Relaxed structures from a DFT study of C at the Σ5 (001) twist grain boundary in bcc Mo

They can include metastable forms and reference structures, such as a clean host or a free molecule. Learned potentials proposed many of the starting structures, and made any amorphous part.

A periodic cell (CMo164), relaxed in r2SCAN with the first 32 atoms held:
165
Lattice="9.9636 0 0 0 9.9636 0 -1.9842 1.9842 26.1971" pbc="T T T"
Mo 8.542 0.077 0
Mo 5.398 1.915 0
Mo 3.56 5.059 0
Mo 0.416 6.897 0
Mo 2.547 2.244 0.391
Mo 6.412 4.729 0.389
Mo 7.529 7.226 0.391
Mo 1.431 9.711 0.389
Mo 3.637 0.346 1.726
Mo 0.344 1.646 1.73
Mo 8.619 5.328 1.726
Mo 5.326 6.629 1.73
Mo 7.367 2.426 1.924
Mo 4.48 3.487 1.946
Mo 1.596 4.55 1.923
Mo 2.384 7.408 1.924
Mo 9.462 8.469 1.946
Mo 6.578 9.532 1.923
Mo 4.986 2.981 24.251
Mo 1.066 5.079 24.274
Mo 3.925 5.868 24.273
Mo 0.004 7.963 24.251
Mo 6.049 10.062 24.274
Mo -1.057 10.85 24.273
Mo 1.845 2.138 24.471
Mo -1.837 3.827 24.467
Mo 6.827 7.12 24.471
Mo 3.145 8.81 24.467
Mo 6.228 4.914 25.808
Mo -1.239 6.03 25.807
Mo 1.246 9.896 25.808
Mo 3.743 11.012 25.807
Mo 8.488 0.496 3.415
Mo 5.457 1.497 3.408
Mo 2.485 2.454 3.396
Mo 9.464 3.487 3.406
Mo 6.48 4.52 3.393
Mo 3.507 5.477 3.414
Mo 0.475 6.479 3.409
Mo 7.466 7.433 3.396
Mo 4.482 8.468 3.402
Mo 1.497 9.504 3.39
Mo 3.488 0.489 4.938
Mo 0.495 1.506 4.938
Mo 8.469 5.47 4.942
Mo 5.476 6.486 4.937
Mo 7.469 2.489 4.981
Mo 4.485 3.486 4.996
Mo 1.498 4.483 4.988
Mo 2.486 7.471 4.978
Mo 9.465 8.468 4.994
Mo 6.481 9.464 4.985
Mo 5.476 1.495 6.54
Mo 2.49 2.493 6.542
Mo -0.496 3.489 6.541
Mo 6.473 4.484 6.536
Mo 0.495 6.476 6.54
Mo 7.472 7.471 6.543
Mo 4.487 8.465 6.527
Mo 1.49 9.471 6.523
Mo 3.49 5.472 6.55
Mo 8.471 10.459 6.55
Mo 0.494 1.501 8.081
Mo 7.48 2.491 8.106
Mo 1.492 4.496 8.148
Mo 8.46 5.478 8.1
Mo 5.48 6.47 8.081
Mo 2.494 7.469 8.094
Mo -0.5 8.458 8.138
Mo 6.478 9.474 8.136
Mo 3.481 10.464 8.087
Mo 4.487 3.471 8.15
Mo 4.519 8.465 9.632
Mo 1.461 9.468 9.625
Mo 5.482 1.489 9.665
Mo 2.496 2.528 9.691
Mo -0.479 3.488 9.676
Mo 6.458 4.48 9.669
Mo 3.482 5.439 9.695
Mo 0.497 6.482 9.665
Mo 7.487 7.51 9.698
Mo 8.455 10.42 9.702
Mo 0.503 1.509 11.133
Mo 5.478 6.459 11.133
Mo 2.628 7.577 11.149
Mo 7.575 2.56 11.173
Mo 8.367 5.405 11.176
Mo 3.35 10.35 11.152
Mo 4.651 3.294 11.383
Mo 1.327 4.675 11.386
Mo -0.321 8.315 11.36
Mo 6.3 9.617 11.364
Mo 2.423 2.761 12.694
Mo 3.557 5.205 12.697
Mo 7.458 7.718 12.68
Mo 8.487 10.214 12.681
C 2.99 8.967 12.84
Mo -0.421 3.041 13.1
Mo 6.403 4.926 13.102
Mo 4.768 7.891 13.26
Mo 1.211 10.041 13.268
Mo 6.703 2.05 13.486
Mo -0.719 5.917 13.488
Mo 1.804 7.101 13.484
Mo 4.179 10.831 13.486
Mo 4.837 3.116 14.832
Mo 1.149 4.848 14.826
Mo -0.14 8.112 14.843
Mo 6.123 9.816 14.838
Mo 1.937 1.915 15.05
Mo 7.975 3.984 15.036
Mo 6.951 6.865 15.035
Mo -0.968 11.063 15.036
Mo 4.048 6.049 15.05
Mo 2.993 8.965 15.072
Mo 6.941 1.987 16.508
Mo -0.007 3.008 16.516
Mo 2.992 3.982 16.519
Mo 5.991 4.957 16.521
Mo -0.958 5.978 16.512
Mo 1.957 6.971 16.504
Mo 4.993 7.974 16.539
Mo 7.974 8.964 16.518
Mo 0.991 9.955 16.544
Mo 4.027 10.958 16.509
Mo 1.996 1.985 18.106
Mo 4.974 2.986 18.053
Mo 7.974 3.98 18.105
Mo 1.009 4.979 18.056
Mo 3.99 5.976 18.098
Mo 6.979 6.963 18.104
Mo -0.009 7.971 18.055
Mo 2.992 8.962 18.111
Mo 5.992 9.957 18.059
Mo -0.993 10.962 18.096
Mo 6.974 1.989 19.65
Mo 1.993 6.973 19.647
Mo 0.002 2.988 19.656
Mo 2.993 3.978 19.654
Mo 5.986 4.974 19.662
Mo -0.992 5.975 19.658
Mo 4.985 7.968 19.665
Mo 7.975 8.959 19.654
Mo 1.003 9.957 19.67
Mo 3.989 10.954 19.656
Mo 4.986 2.985 21.202
Mo 1 4.982 21.21
Mo 3.987 5.969 21.217
Mo 0.003 7.966 21.203
Mo 5.983 9.963 21.21
Mo -0.993 10.952 21.216
Mo 1.988 1.989 21.257
Mo 7.986 3.977 21.258
Mo 6.969 6.97 21.256
Mo 3.004 8.959 21.261
Mo 6.976 2.007 22.785
Mo 0.005 2.984 22.792
Mo 2.996 3.958 22.79
Mo 6.021 4.98 22.804
Mo -1.03 5.966 22.803
Mo 1.994 6.989 22.783
Mo 4.986 7.964 22.796
Mo 7.978 8.939 22.788
Mo 1.04 9.963 22.806
Mo 3.953 10.949 22.801

A periodic cell (CMo164), relaxed in r2SCAN with the first 32 atoms held:
165
Lattice="9.9636 0 0 0 9.9636 0 -1.9842 1.9842 26.1971" pbc="T T T"
Mo 8.542 0.077 0
Mo 5.398 1.915 0
Mo 3.56 5.059 0
Mo 0.416 6.897 0
Mo 2.547 2.244 0.391
Mo 6.412 4.729 0.389
Mo 7.529 7.226 0.391
Mo 1.431 9.711 0.389
Mo 3.637 0.346 1.726
Mo 0.344 1.646 1.73
Mo 8.619 5.328 1.726
Mo 5.326 6.629 1.73
Mo 7.367 2.426 1.924
Mo 4.48 3.487 1.946
Mo 1.596 4.55 1.923
Mo 2.384 7.408 1.924
Mo 9.462 8.469 1.946
Mo 6.578 9.532 1.923
Mo 4.986 2.981 24.251
Mo 1.066 5.079 24.274
Mo 3.925 5.868 24.273
Mo 0.004 7.963 24.251
Mo 6.049 10.062 24.274
Mo -1.057 10.85 24.273
Mo 1.845 2.138 24.471
Mo -1.837 3.827 24.467
Mo 6.827 7.12 24.471
Mo 3.145 8.81 24.467
Mo 6.228 4.914 25.808
Mo -1.239 6.03 25.807
Mo 1.246 9.896 25.808
Mo 3.743 11.012 25.807
Mo 8.488 0.495 3.414
Mo 5.456 1.496 3.402
Mo 2.482 2.453 3.395
Mo 9.463 3.487 3.404
Mo 6.479 4.522 3.39
Mo 3.505 5.478 3.413
Mo 0.475 6.479 3.41
Mo 7.466 7.433 3.395
Mo 4.482 8.468 3.402
Mo 1.497 9.503 3.391
Mo 3.486 0.488 4.939
Mo 0.494 1.505 4.939
Mo 8.468 5.471 4.944
Mo 5.476 6.486 4.937
Mo 7.47 2.49 4.979
Mo 4.483 3.487 4.989
Mo 1.495 4.484 4.99
Mo 2.488 7.472 4.983
Mo 9.468 8.468 4.998
Mo 6.481 9.462 4.982
Mo 5.476 1.494 6.517
Mo 2.488 2.49 6.541
Mo -0.494 3.487 6.54
Mo 6.473 4.488 6.531
Mo 3.485 5.479 6.547
Mo 7.475 7.469 6.54
Mo 4.486 8.466 6.536
Mo 1.489 9.468 6.535
Mo 8.472 10.458 6.549
Mo 0.494 6.477 6.55
Mo 0.496 1.495 8.094
Mo 7.48 2.492 8.099
Mo 4.475 3.492 8.13
Mo 1.486 4.498 8.146
Mo 8.461 5.479 8.102
Mo 5.477 6.477 8.091
Mo 2.496 7.473 8.109
Mo -0.49 8.453 8.148
Mo 6.486 9.458 8.129
Mo 3.477 10.46 8.091
Mo 5.478 1.494 9.562
Mo 2.49 2.535 9.685
Mo -0.489 3.476 9.686
Mo 6.449 4.484 9.668
Mo 3.477 5.46 9.694
Mo 0.499 6.476 9.684
Mo 7.484 7.49 9.691
Mo 4.512 8.467 9.674
Mo 1.487 9.476 9.682
Mo 8.469 10.415 9.69
Mo 0.499 1.495 11.162
Mo 7.494 2.492 11.176
Mo 8.358 5.387 11.176
Mo 5.481 6.475 11.159
Mo 2.601 7.562 11.173
Mo 3.465 10.456 11.179
Mo 4.604 3.365 11.365
Mo 1.341 4.649 11.364
Mo -0.344 8.302 11.361
Mo 6.356 9.586 11.371
C 5.481 1.494 11.772
Mo 2.377 2.765 12.716
Mo 3.508 5.278 12.737
Mo 7.456 7.67 12.734
Mo 8.586 10.186 12.72
Mo -0.483 3.087 13.046
Mo 1.48 9.869 13.05
Mo 6.394 4.909 13.125
Mo 4.575 8.037 13.126
Mo 6.733 2.002 13.545
Mo -0.734 5.9 13.503
Mo 1.74 7.053 13.499
Mo 4.234 10.947 13.547
Mo 1.165 4.811 14.818
Mo -0.16 8.137 14.824
Mo 4.826 3.188 14.865
Mo 6.142 9.758 14.861
Mo 1.928 1.895 15.029
Mo 4.057 6.095 15.037
Mo 6.911 6.852 15.036
Mo -0.924 11.054 15.031
Mo 7.964 3.978 15.055
Mo 3.005 8.972 15.054
Mo 6.936 1.982 16.51
Mo -0.002 3.006 16.518
Mo 2.988 3.989 16.532
Mo 5.984 4.961 16.543
Mo -0.95 5.978 16.502
Mo 1.953 6.97 16.498
Mo 4.984 7.987 16.538
Mo 7.981 8.96 16.533
Mo 1.007 9.942 16.523
Mo 4.032 10.966 16.514
Mo -0.003 7.97 18.047
Mo 1.995 1.987 18.103
Mo 4.976 2.99 18.055
Mo 7.977 3.978 18.111
Mo 1.006 4.978 18.05
Mo 3.987 5.982 18.099
Mo 6.982 6.962 18.107
Mo 2.992 8.966 18.111
Mo 5.991 9.958 18.058
Mo -0.989 10.956 18.096
Mo 6.976 1.991 19.648
Mo 1.992 6.975 19.645
Mo 0.004 2.986 19.657
Mo 2.993 3.98 19.655
Mo 5.986 4.975 19.669
Mo -0.99 5.972 19.654
Mo 4.986 7.969 19.664
Mo 7.976 8.959 19.656
Mo 1.004 9.958 19.663
Mo 3.989 10.956 19.656
Mo 4.986 2.985 21.201
Mo 1 4.982 21.207
Mo 3.988 5.97 21.218
Mo 0.006 7.966 21.2
Mo 5.983 9.964 21.209
Mo -0.992 10.951 21.217
Mo 1.987 1.989 21.256
Mo 7.987 3.977 21.259
Mo 6.971 6.97 21.258
Mo 3.004 8.959 21.259
Mo 6.977 2.008 22.783
Mo 0.005 2.983 22.792
Mo 2.996 3.958 22.789
Mo 6.022 4.981 22.805
Mo -1.029 5.967 22.8
Mo 1.994 6.99 22.783
Mo 4.986 7.965 22.794
Mo 7.978 8.939 22.788
Mo 1.039 9.963 22.803
Mo 3.952 10.949 22.801

A periodic cell (CMo164), relaxed in r2SCAN with the first 32 atoms held:
165
Lattice="9.9636 0 0 0 9.9636 0 -1.9842 1.9842 26.1971" pbc="T T T"
Mo 8.542 0.077 0
Mo 5.398 1.915 0
Mo 3.56 5.059 0
Mo 0.416 6.897 0
Mo 2.547 2.244 0.391
Mo 6.412 4.729 0.389
Mo 7.529 7.226 0.391
Mo 1.431 9.711 0.389
Mo 3.637 0.346 1.726
Mo 0.344 1.646 1.73
Mo 8.619 5.328 1.726
Mo 5.326 6.629 1.73
Mo 7.367 2.426 1.924
Mo 4.48 3.487 1.946
Mo 1.596 4.55 1.923
Mo 2.384 7.408 1.924
Mo 9.462 8.469 1.946
Mo 6.578 9.532 1.923
Mo 4.986 2.981 24.251
Mo 1.066 5.079 24.274
Mo 3.925 5.868 24.273
Mo 0.004 7.963 24.251
Mo 6.049 10.062 24.274
Mo -1.057 10.85 24.273
Mo 1.845 2.138 24.471
Mo -1.837 3.827 24.467
Mo 6.827 7.12 24.471
Mo 3.145 8.81 24.467
Mo 6.228 4.914 25.808
Mo -1.239 6.03 25.807
Mo 1.246 9.896 25.808
Mo 3.743 11.012 25.807
Mo 8.491 0.483 3.408
Mo 5.456 1.485 3.405
Mo 2.484 2.44 3.393
Mo 9.464 3.476 3.402
Mo 6.481 4.512 3.385
Mo 3.506 5.466 3.415
Mo 0.477 6.466 3.407
Mo 7.468 7.422 3.394
Mo 4.481 8.457 3.404
Mo 1.498 9.49 3.395
Mo 3.491 0.464 4.939
Mo 0.498 1.482 4.936
Mo 8.472 5.449 4.941
Mo 5.477 6.466 4.937
Mo 7.471 2.466 4.97
Mo 4.483 3.463 4.992
Mo 1.5 4.461 4.986
Mo 2.489 7.447 4.984
Mo 9.469 8.443 4.995
Mo 6.482 9.438 4.983
Mo 5.48 1.458 6.53
Mo 2.492 2.458 6.54
Mo -0.49 3.455 6.53
Mo 6.475 4.457 6.503
Mo 0.499 6.446 6.541
Mo 7.475 7.436 6.546
Mo 4.489 8.435 6.54
Mo 1.497 9.434 6.537
Mo 8.478 10.416 6.535
Mo 3.49 5.445 6.552
Mo 0.509 1.449 8.077
Mo 7.486 2.436 8.065
Mo 4.475 3.43 8.134
Mo 1.498 4.457 8.15
Mo 8.476 5.446 8.103
Mo 5.474 6.434 8.087
Mo 2.499 7.432 8.107
Mo 6.478 9.416 8.134
Mo 3.483 10.419 8.091
Mo -0.49 8.412 8.15
Mo 6.467 4.408 9.539
Mo 5.471 1.427 9.636
Mo 2.494 2.487 9.7
Mo -0.461 3.436 9.652
Mo 3.476 5.383 9.712
Mo 0.504 6.44 9.668
Mo 7.491 7.431 9.721
Mo 4.516 8.406 9.687
Mo 1.497 9.421 9.675
Mo 8.488 10.335 9.66
Mo 0.505 1.43 11.13
Mo 7.606 2.395 11.051
Mo 5.492 6.368 11.157
Mo 2.607 7.495 11.17
Mo 3.4 10.364 11.179
Mo 8.295 5.276 11.267
Mo 4.701 3.31 11.385
Mo 1.249 4.635 11.392
Mo -0.334 8.256 11.387
Mo 6.31 9.581 11.357
C 6.597 4.153 11.758
Mo 2.42 2.742 12.674
Mo 3.453 5.227 12.722
Mo 7.397 7.733 12.699
Mo 8.52 10.201 12.708
Mo 4.582 8.019 13.102
Mo 1.428 9.921 13.101
Mo -0.264 2.951 13.217
Mo 6.777 2.328 13.418
Mo 6.097 5.166 13.499
Mo -0.798 5.966 13.52
Mo 1.745 7.072 13.494
Mo 4.274 10.966 13.46
Mo 1.114 4.889 14.838
Mo -0.134 8.17 14.841
Mo 6.152 9.933 14.793
Mo 4.844 3.169 14.887
Mo -0.948 1.161 15.005
Mo 1.945 1.944 15.029
Mo 7.983 4.068 15.034
Mo 3.013 9.034 15.029
Mo 3.989 6.139 15.072
Mo 6.942 7.032 15.118
Mo 6.939 2.057 16.493
Mo -0.001 3.052 16.533
Mo 2.985 4.031 16.52
Mo -0.959 6.034 16.534
Mo 1.954 7.024 16.51
Mo 4.968 8.054 16.533
Mo 7.971 9.038 16.515
Mo 1.007 9.994 16.512
Mo 4.024 11.01 16.509
Mo 5.971 5.032 16.584
Mo 1.993 2.026 18.1
Mo 4.971 3.034 18.067
Mo 7.971 4.03 18.11
Mo 1.005 5.02 18.064
Mo 3.983 6.024 18.112
Mo 6.975 7.02 18.129
Mo -0.008 8.021 18.055
Mo 2.989 9.01 18.105
Mo 5.989 10.015 18.055
Mo -0.995 11.011 18.089
Mo 6.975 2.03 19.647
Mo 0.002 3.021 19.665
Mo 2.99 4.011 19.654
Mo 5.984 5.01 19.684
Mo -0.995 6.009 19.663
Mo 1.989 7.008 19.653
Mo 4.983 8.007 19.663
Mo 7.976 8.999 19.655
Mo 1.004 9.995 19.661
Mo 3.99 10.993 19.659
Mo 4.984 3.009 21.206
Mo 0.999 5.007 21.212
Mo 3.985 5.995 21.223
Mo 0.005 7.996 21.203
Mo 5.981 9.99 21.21
Mo -0.995 10.977 21.214
Mo 1.986 2.011 21.254
Mo 7.986 4 21.262
Mo 6.968 6.997 21.265
Mo 3.002 8.985 21.26
Mo 6.976 2.018 22.785
Mo 0.004 2.995 22.796
Mo 2.996 3.969 22.789
Mo 6.021 4.995 22.811
Mo -1.029 5.98 22.802
Mo 1.994 7.002 22.788
Mo 4.986 7.979 22.796
Mo 7.979 8.952 22.79
Mo 1.038 9.975 22.804
Mo 3.95 10.961 22.803

A periodic cell (CMo164), relaxed in r2SCAN with the first 32 atoms held:
165
Lattice="9.9636 0 0 0 9.9636 0 -1.9842 1.9842 26.1971" pbc="T T T"
Mo 8.542 0.077 0
Mo 5.398 1.915 0
Mo 3.56 5.059 0
Mo 0.416 6.897 0
Mo 2.547 2.244 0.391
Mo 6.412 4.729 0.389
Mo 7.529 7.226 0.391
Mo 1.431 9.711 0.389
Mo 3.637 0.346 1.726
Mo 0.344 1.646 1.73
Mo 8.619 5.328 1.726
Mo 5.326 6.629 1.73
Mo 7.367 2.426 1.924
Mo 4.48 3.487 1.946
Mo 1.596 4.55 1.923
Mo 2.384 7.408 1.924
Mo 9.462 8.469 1.946
Mo 6.578 9.532 1.923
Mo 4.986 2.981 24.251
Mo 1.066 5.079 24.274
Mo 3.925 5.868 24.273
Mo 0.004 7.963 24.251
Mo 6.049 10.062 24.274
Mo -1.057 10.85 24.273
Mo 1.845 2.138 24.471
Mo -1.837 3.827 24.467
Mo 6.827 7.12 24.471
Mo 3.145 8.81 24.467
Mo 6.228 4.914 25.808
Mo -1.239 6.03 25.807
Mo 1.246 9.896 25.808
Mo 3.743 11.012 25.807
Mo 8.477 0.496 3.412
Mo 5.446 1.498 3.406
Mo 2.47 2.455 3.392
Mo 9.45 3.486 3.406
Mo 6.467 4.523 3.39
Mo 3.494 5.476 3.412
Mo 0.462 6.478 3.406
Mo 7.454 7.435 3.395
Mo 4.469 8.468 3.398
Mo 1.483 9.506 3.39
Mo 3.462 0.49 4.933
Mo 0.469 1.508 4.94
Mo 8.445 5.471 4.941
Mo 5.453 6.486 4.937
Mo 7.444 2.493 4.982
Mo 4.457 3.486 4.991
Mo 1.471 4.484 4.985
Mo 2.459 7.472 4.972
Mo 9.438 8.468 4.993
Mo 6.456 9.468 4.982
Mo 5.442 1.498 6.541
Mo 2.454 2.495 6.535
Mo 9.429 3.486 6.542
Mo 6.438 4.488 6.527
Mo 3.454 5.479 6.542
Mo 0.455 6.476 6.54
Mo 7.433 7.473 6.54
Mo 4.449 8.47 6.517
Mo 1.452 9.471 6.529
Mo 8.433 10.458 6.545
Mo 0.448 1.498 8.092
Mo 7.432 2.495 8.104
Mo 4.442 3.48 8.135
Mo 1.443 4.495 8.137
Mo 8.412 5.483 8.1
Mo 5.428 6.48 8.087
Mo 2.438 7.478 8.076
Mo -0.554 8.46 8.144
Mo 6.428 9.477 8.127
Mo 3.436 10.469 8.077
Mo 4.432 8.479 9.617
Mo 5.43 1.501 9.671
Mo 2.438 2.533 9.683
Mo -0.531 3.48 9.688
Mo 6.411 4.487 9.657
Mo 3.429 5.444 9.667
Mo 0.424 6.48 9.676
Mo 7.407 7.512 9.7
Mo 1.409 9.483 9.657
Mo 8.417 10.426 9.691
Mo 2.433 7.51 11.078
Mo 3.322 10.46 11.124
Mo 0.432 1.477 11.167
Mo 7.519 2.543 11.164
Mo 8.3 5.433 11.192
Mo 5.396 6.467 11.161
Mo 6.291 9.609 11.312
Mo 4.579 3.366 11.357
Mo 1.291 4.628 11.359
Mo -0.467 8.294 11.397
Mo 2.39 2.746 12.699
Mo 3.505 5.279 12.679
Mo 4.299 8.353 12.7
Mo 8.466 10.173 12.735
Mo 7.139 7.678 12.776
Mo 6.514 4.749 12.981
Mo -0.451 3.056 13.099
Mo 1.44 9.871 13.1
Mo 4.235 1.032 13.472
Mo 6.733 2.06 13.516
Mo -0.737 5.928 13.488
Mo 1.74 7.05 13.49
C 5.316 7.851 14.435
Mo 4.846 3.219 14.815
Mo 1.205 4.825 14.809
Mo -0.102 8.127 14.847
Mo 6.15 9.754 14.813
Mo 4.191 6.151 14.93
Mo 1.974 1.875 15.025
Mo 3.103 8.954 15.042
Mo -0.898 11.043 15.019
Mo 8.04 3.979 15.068
Mo 7.071 6.842 15.143
Mo 6.983 1.986 16.495
Mo 0.048 2.985 16.515
Mo 3.029 3.98 16.522
Mo 6.034 4.943 16.547
Mo -0.867 5.957 16.541
Mo 2.037 6.956 16.475
Mo 1.062 9.931 16.514
Mo 4.083 10.969 16.491
Mo 8.044 8.972 16.556
Mo 5.06 7.98 16.654
Mo 5.009 2.985 18.044
Mo 1.055 4.972 18.049
Mo 2.036 1.98 18.097
Mo 8.02 3.969 18.12
Mo 4.024 5.965 18.085
Mo 7.034 6.956 18.139
Mo 0.051 7.968 18.061
Mo 3.036 8.966 18.111
Mo 6.037 9.972 18.066
Mo -0.949 10.96 18.099
Mo 7.01 1.989 19.65
Mo 2.03 6.971 19.643
Mo 0.038 2.982 19.654
Mo 3.025 3.975 19.655
Mo 6.018 4.969 19.671
Mo -0.95 5.966 19.67
Mo 5.016 7.966 19.689
Mo 8.01 8.956 19.666
Mo 1.037 9.955 19.662
Mo 4.02 10.956 19.653
Mo 5.008 2.983 21.201
Mo 1.025 4.979 21.208
Mo 4.011 5.967 21.216
Mo 0.031 7.966 21.205
Mo 6.005 9.964 21.212
Mo -0.968 10.948 21.219
Mo 2.011 1.988 21.254
Mo 8.008 3.974 21.262
Mo 6.993 6.967 21.269
Mo 3.025 8.959 21.261
Mo 6.988 2.007 22.787
Mo 0.017 2.983 22.791
Mo 3.008 3.956 22.79
Mo 6.033 4.979 22.808
Mo -1.015 5.965 22.807
Mo 2.007 6.988 22.784
Mo 4.996 7.965 22.803
Mo 7.991 8.939 22.793
Mo 1.052 9.962 22.805
Mo 3.964 10.949 22.799

A periodic cell (CMo164), relaxed in r2SCAN with the first 32 atoms held:
165
Lattice="9.9636 0 0 0 9.9636 0 -1.9842 1.9842 26.1971" pbc="T T T"
Mo 8.542 0.077 0
Mo 5.398 1.915 0
Mo 3.56 5.059 0
Mo 0.416 6.897 0
Mo 2.547 2.244 0.391
Mo 6.412 4.729 0.389
Mo 7.529 7.226 0.391
Mo 1.431 9.711 0.389
Mo 3.637 0.346 1.726
Mo 0.344 1.646 1.73
Mo 8.619 5.328 1.726
Mo 5.326 6.629 1.73
Mo 7.367 2.426 1.924
Mo 4.48 3.487 1.946
Mo 1.596 4.55 1.923
Mo 2.384 7.408 1.924
Mo 9.462 8.469 1.946
Mo 6.578 9.532 1.923
Mo 4.986 2.981 24.251
Mo 1.066 5.079 24.274
Mo 3.925 5.868 24.273
Mo 0.004 7.963 24.251
Mo 6.049 10.062 24.274
Mo -1.057 10.85 24.273
Mo 1.845 2.138 24.471
Mo -1.837 3.827 24.467
Mo 6.827 7.12 24.471
Mo 3.145 8.81 24.467
Mo 6.228 4.914 25.808
Mo -1.239 6.03 25.807
Mo 1.246 9.896 25.808
Mo 3.743 11.012 25.807
Mo 8.489 0.495 3.414
Mo 5.456 1.497 3.404
Mo 2.482 2.451 3.396
Mo 9.463 3.488 3.402
Mo 6.48 4.521 3.389
Mo 3.507 5.478 3.415
Mo 0.475 6.479 3.405
Mo 7.465 7.434 3.395
Mo 4.482 8.469 3.401
Mo 1.498 9.504 3.39
Mo 3.486 0.487 4.94
Mo 0.494 1.506 4.938
Mo 8.469 5.47 4.939
Mo 5.476 6.486 4.937
Mo 7.467 2.489 4.979
Mo 4.484 3.486 4.993
Mo 1.499 4.483 4.986
Mo 2.487 7.473 4.979
Mo 9.466 8.469 4.997
Mo 6.479 9.463 4.989
Mo 5.475 1.492 6.524
Mo 2.486 2.491 6.548
Mo 9.464 3.484 6.53
Mo 6.475 4.488 6.525
Mo 0.493 6.478 6.524
Mo 7.475 7.474 6.545
Mo 4.488 8.465 6.531
Mo 1.488 9.471 6.526
Mo 3.492 5.474 6.555
Mo 8.467 10.454 6.553
Mo 0.482 1.49 8.081
Mo 7.485 2.489 8.098
Mo 4.501 3.473 8.118
Mo 1.476 4.494 8.116
Mo 8.453 5.48 8.092
Mo 5.491 6.481 8.081
Mo 2.506 7.478 8.093
Mo -0.499 8.462 8.147
Mo 6.476 9.468 8.144
Mo 3.469 10.455 8.086
Mo 5.47 1.483 9.603
Mo 0.506 6.487 9.604
Mo 2.5 2.561 9.721
Mo -0.466 3.487 9.662
Mo 6.445 4.482 9.655
Mo 3.475 5.406 9.722
Mo 7.487 7.521 9.71
Mo 4.506 8.46 9.658
Mo 1.471 9.472 9.652
Mo 8.454 10.41 9.713
Mo 0.487 1.464 11.138
Mo 5.492 6.504 11.137
Mo 7.615 2.573 11.163
C 2.99 3.983 11.15
Mo 8.322 5.393 11.169
Mo 2.605 7.573 11.186
Mo 3.369 10.354 11.19
Mo -0.239 8.201 11.417
Mo 6.216 9.732 11.419
Mo 4.874 3.088 11.558
Mo 1.104 4.875 11.557
Mo 2.38 2.724 12.722
Mo 3.6 5.244 12.721
Mo 7.391 7.775 12.663
Mo 8.549 10.16 12.664
Mo -0.302 2.972 13.2
Mo 6.287 4.997 13.204
Mo 4.646 7.984 13.189
Mo 1.337 9.949 13.193
Mo 6.813 2.034 13.499
Mo -0.827 5.938 13.5
Mo 1.798 7.022 13.497
Mo 4.187 10.911 13.499
Mo 4.873 3.095 14.849
Mo 1.113 4.87 14.845
Mo -0.12 8.079 14.85
Mo 6.106 9.851 14.845
Mo 7.975 3.985 15.024
Mo 6.929 6.901 15.036
Mo 2.994 8.966 15.039
Mo -0.942 11.028 15.037
Mo 1.931 1.887 15.052
Mo 4.056 6.078 15.051
Mo 6.947 1.991 16.518
Mo -0.007 3.008 16.521
Mo 2.993 3.983 16.509
Mo 5.993 4.958 16.527
Mo -0.961 5.975 16.523
Mo 1.96 6.969 16.518
Mo 4.984 7.992 16.526
Mo 7.974 8.964 16.509
Mo 1.001 9.937 16.532
Mo 4.027 10.96 16.522
Mo 1.996 1.988 18.104
Mo 4.977 2.988 18.06
Mo 7.975 3.981 18.103
Mo 1.008 4.978 18.063
Mo 3.992 5.975 18.096
Mo 6.98 6.969 18.107
Mo -0.006 7.968 18.059
Mo 2.993 8.963 18.109
Mo 5.991 9.962 18.062
Mo -0.991 10.957 18.099
Mo 6.976 1.991 19.651
Mo 0.004 2.987 19.66
Mo 2.993 3.978 19.653
Mo 5.986 4.975 19.665
Mo -0.993 5.974 19.66
Mo 1.993 6.971 19.651
Mo 4.984 7.968 19.662
Mo 7.975 8.96 19.653
Mo 1.005 9.957 19.668
Mo 3.99 10.957 19.66
Mo 4.986 2.985 21.203
Mo 1.001 4.982 21.21
Mo 3.99 5.97 21.217
Mo 0.004 7.966 21.202
Mo 5.983 9.964 21.21
Mo -0.993 10.951 21.218
Mo 1.987 1.989 21.257
Mo 7.986 3.977 21.258
Mo 6.97 6.971 21.258
Mo 3.004 8.959 21.259
Mo 6.977 2.007 22.785
Mo 0.005 2.984 22.794
Mo 2.997 3.958 22.789
Mo 6.021 4.981 22.806
Mo -1.03 5.966 22.802
Mo 1.995 6.989 22.784
Mo 4.987 7.965 22.795
Mo 7.978 8.939 22.789
Mo 1.04 9.963 22.806
Mo 3.953 10.948 22.802
